Relaxed surfaces of Cu2Ga2TeS3 (C2)

Miller indices refer to the conventional cell with roughly a = 12.2 Å, b = 5.5 Å, c = 5.5 Å, beta = 116.4°. A slab's termination, or an adsorbate's site, needn't be the most stable one. Unless it was free, the lattice is the bulk crystal's, which may come from another functional.

A (101) slab with O added as an adsorbate (8 Cu, 8 Ga, 1 O, 12 S and 4 Te atoms, net moment 1.8 μB), relaxed in RPBE with the first 16 atoms held:
33
Lattice="5.6081 0 0 0 15.7558 0 0 0 20.435" pbc="T T F"
Te 4.344 13.89 5.591
S 4.273 5.944 5.809
S 4.348 10.002 5.775
S 4.258 2.148 6.051
Ga 3.44 8.074 6.361
Cu 3.154 0.195 6.526
Cu 3.159 11.777 6.525
Ga 3.279 4.104 6.725
Cu 5.476 5.834 7.831
Cu 5.39 10.244 7.847
Ga 0.108 1.947 7.889
Te 1.342 8.024 7.9
Ga 5.58 13.844 7.871
S 1.439 0.062 8.015
S 1.388 4.031 8.045
S 1.436 11.954 8.044
Cu 3.085 4.363 9.616
S 4.197 10.113 9.821
S 4.472 6.216 9.912
S 4.201 13.991 9.889
Te 4.158 2.099 10.023
Ga 2.865 11.989 10.02
Cu 2.544 15.702 10.133
Ga 2.368 7.201 10.328
O 1.815 5.432 10.75
Cu 0.12 9.756 11.377
Cu 0.321 14.216 11.405
Ga 0.313 5.73 11.786
Ga 0.315 2.22 11.991
S 1.443 0.274 12.176
S 1.212 7.968 12.222
Te 1.318 11.972 12.155
S 0.063 4.033 13.299

A (101) slab with O added as an adsorbate (8 Cu, 8 Ga, 1 O, 12 S and 4 Te atoms), relaxed in RPBE with the first 16 atoms held:
33
Lattice="5.6081 0 0 0 15.7558 0 0 0 20.435" pbc="T T F"
Te 4.344 13.89 5.591
S 4.273 5.944 5.809
S 4.348 10.002 5.775
S 4.258 2.148 6.051
Ga 3.44 8.074 6.361
Cu 3.154 0.195 6.526
Cu 3.159 11.777 6.525
Ga 3.279 4.104 6.725
Cu 5.476 5.834 7.831
Cu 5.39 10.244 7.847
Ga 0.108 1.947 7.889
Te 1.342 8.024 7.9
Ga 5.58 13.844 7.871
S 1.439 0.062 8.015
S 1.388 4.031 8.045
S 1.436 11.954 8.044
S 4.247 10.101 9.91
S 4.289 13.846 9.884
S 4.295 6.215 10.016
Ga 2.895 8.244 10.07
Ga 2.755 12.011 10.067
Cu 2.56 15.425 10.061
Te 4.579 1.599 10.323
O 3.108 2.918 10.776
Cu 2.881 4.915 11.138
Ga 0.579 6.212 11.378
Cu 0.313 10.079 11.428
Cu 0.397 14.191 11.391
Ga 1.422 2.244 11.541
S 1.498 8.212 11.957
S 1.735 0.091 12.174
Te 1.564 12.082 12.371
S 1.262 4.425 12.623

A (101) slab with O added as an adsorbate (8 Cu, 8 Ga, 1 O, 12 S and 4 Te atoms), relaxed in RPBE with the first 16 atoms held:
33
Lattice="5.6081 0 0 0 15.7558 0 0 0 20.435" pbc="T T F"
Te 4.344 13.89 5.591
S 4.273 5.944 5.809
S 4.348 10.002 5.775
S 4.258 2.148 6.051
Ga 3.44 8.074 6.361
Cu 3.154 0.195 6.526
Cu 3.159 11.777 6.525
Ga 3.279 4.104 6.725
Cu 5.476 5.834 7.831
Cu 5.39 10.244 7.847
Ga 0.108 1.947 7.889
Te 1.342 8.024 7.9
Ga 5.58 13.844 7.871
S 1.439 0.062 8.015
S 1.388 4.031 8.045
S 1.436 11.954 8.044
S 4.158 6.074 9.845
S 4.24 10.015 9.901
S 4.235 13.862 9.878
Ga 2.907 8.135 10.025
Te 4.223 2.094 10.103
Ga 2.765 11.977 10.062
Cu 2.638 15.64 10.07
Cu 2.568 4.286 10.176
Ga 0.395 6.075 11.237
Cu 0.329 9.855 11.394
Cu 0.312 13.897 11.398
Ga 0.809 1.755 11.53
S 1.493 7.961 11.882
S 1.717 3.803 12.242
S 1.614 15.574 12.16
Te 1.565 11.85 12.366
O 0.325 4.706 12.532

A (101) slab with O added as an adsorbate (8 Cu, 8 Ga, 1 O, 12 S and 4 Te atoms), relaxed in RPBE with the first 16 atoms held:
33
Lattice="5.6081 0 0 0 15.7558 0 0 0 20.435" pbc="T T F"
Te 4.344 13.89 5.591
S 4.273 5.944 5.809
S 4.348 10.002 5.775
S 4.258 2.148 6.051
Ga 3.44 8.074 6.361
Cu 3.154 0.195 6.526
Cu 3.159 11.777 6.525
Ga 3.279 4.104 6.725
Cu 5.476 5.834 7.831
Cu 5.39 10.244 7.847
Ga 0.108 1.947 7.889
Te 1.342 8.024 7.9
Ga 5.58 13.844 7.871
S 1.439 0.062 8.015
S 1.388 4.031 8.045
S 1.436 11.954 8.044
S 4.394 6.167 9.872
S 4.2 10.001 9.932
S 4.205 13.911 9.854
Ga 2.78 11.946 10.049
Cu 2.694 0.011 10.075
Te 4.185 2.272 10.093
Ga 2.899 8.003 10.106
Cu 0.253 14.281 11.334
Cu 3.451 4.683 11.368
Cu 0.333 9.931 11.427
Ga 0.702 2.13 11.629
Ga 0.21 6.101 11.934
S 1.518 8.033 11.99
S 1.588 0.134 12.138
Te 1.419 12.079 12.269
S 1.525 4.109 12.408
O 4.267 5.711 12.784

A (101) slab with S added as an adsorbate (8 Cu, 8 Ga, 13 S and 4 Te atoms), relaxed in RPBE with the first 16 atoms held:
33
Lattice="5.6081 0 0 0 15.7558 0 0 0 20.435" pbc="T T F"
Te 4.344 13.89 5.591
S 4.273 5.944 5.809
S 4.348 10.002 5.775
S 4.258 2.148 6.051
Ga 3.44 8.074 6.361
Cu 3.154 0.195 6.526
Cu 3.159 11.777 6.525
Ga 3.279 4.104 6.725
Cu 5.476 5.834 7.831
Cu 5.39 10.244 7.847
Ga 0.108 1.947 7.889
Te 1.342 8.024 7.9
Ga 5.58 13.844 7.871
S 1.439 0.062 8.015
S 1.388 4.031 8.045
S 1.436 11.954 8.044
S 4.206 13.913 9.843
S 4.172 6.056 9.9
S 4.311 9.987 9.88
Te 4.13 2.065 10.031
Ga 2.869 11.955 9.998
Cu 2.652 4.268 10.12
Ga 2.9 8.144 10.065
Cu 2.537 15.629 10.109
Ga 0.48 5.998 11.22
Ga 0.632 1.953 11.556
Cu 0.209 10.204 11.692
Cu 0.024 14.062 11.67
S 1.385 8.021 11.851
S 1.443 4.101 12.123
S 1.464 15.739 12.167
Te 2.333 11.592 12.597
S 5.452 12.141 12.91

A (101) slab (8 Cu, 8 Ga, 12 S and 4 Te atoms), relaxed in RPBE with the first 16 atoms held:
32
Lattice="5.6081 0 0 0 15.7558 0 0 0 20.435" pbc="T T F"
Te 4.344 13.89 5.591
S 4.273 5.944 5.809
S 4.348 10.002 5.775
S 4.258 2.148 6.051
Ga 3.44 8.074 6.361
Cu 3.154 0.195 6.526
Cu 3.159 11.777 6.525
Ga 3.279 4.104 6.725
Cu 5.476 5.834 7.831
Cu 5.39 10.244 7.847
Ga 0.108 1.947 7.889
Te 1.342 8.024 7.9
Ga 5.58 13.844 7.871
S 1.439 0.062 8.015
S 1.388 4.031 8.045
S 1.436 11.954 8.044
S 4.194 6.057 9.886
S 4.243 10.025 9.919
S 4.24 13.89 9.892
Te 4.149 2.07 10.036
Ga 2.913 8.14 10.046
Cu 2.664 4.263 10.108
Ga 2.777 11.997 10.065
Cu 2.588 15.601 10.086
Ga 0.483 5.977 11.202
Cu 0.351 9.889 11.41
Cu 0.355 14.064 11.41
Ga 0.64 2.01 11.568
S 1.458 7.933 11.881
S 1.469 4.136 12.131
S 1.545 0.083 12.161
Te 1.539 11.951 12.344
